Relaxed crystal structures

CdAl4P4Se (R3m), relaxed in HSE06:
{"group": "R3m", "cell": {"a": 3.924, "c": 49.142}, "sites": [["Cd", "3a", 0, 0, 0], ["Al", "3a", 0, 0, 0.1939], ["Al", "3a", 0, 0, 0.3994], ["Al", "3a", 0, 0, 0.5909], ["Al", "3a", 0, 0, 0.7966], ["P", "3a", 0, 0, 0.0508], ["P", "3a", 0, 0, 0.2424], ["P", "3a", 0, 0, 0.4479], ["P", "3a", 0, 0, 0.8451], ["Se", "3a", 0, 0, 0.6397]]}

ZnAl4As4Se (R3m), relaxed in HSE06:
{"group": "R3m", "cell": {"a": 4.022, "c": 49.274}, "sites": [["Zn", "3a", 0, 0, 0], ["Al", "3a", 0, 0, 0.1986], ["Al", "3a", 0, 0, 0.3987], ["Al", "3a", 0, 0, 0.5983], ["Al", "3a", 0, 0, 0.7986], ["As", "3a", 0, 0, 0.0491], ["As", "3a", 0, 0, 0.2488], ["As", "3a", 0, 0, 0.449], ["As", "3a", 0, 0, 0.8489], ["Se", "3a", 0, 0, 0.6473]]}

HgIn4As4Se (R3m), relaxed in HSE06:
{"group": "R3m", "cell": {"a": 4.326, "c": 53.111}, "sites": [["Hg", "3a", 0, 0, 0], ["In", "3a", 0, 0, 0.1974], ["In", "3a", 0, 0, 0.3979], ["In", "3a", 0, 0, 0.5968], ["In", "3a", 0, 0, 0.7977], ["As", "3a", 0, 0, 0.0484], ["As", "3a", 0, 0, 0.2473], ["As", "3a", 0, 0, 0.4479], ["As", "3a", 0, 0, 0.8476], ["Se", "3a", 0, 0, 0.646]]}
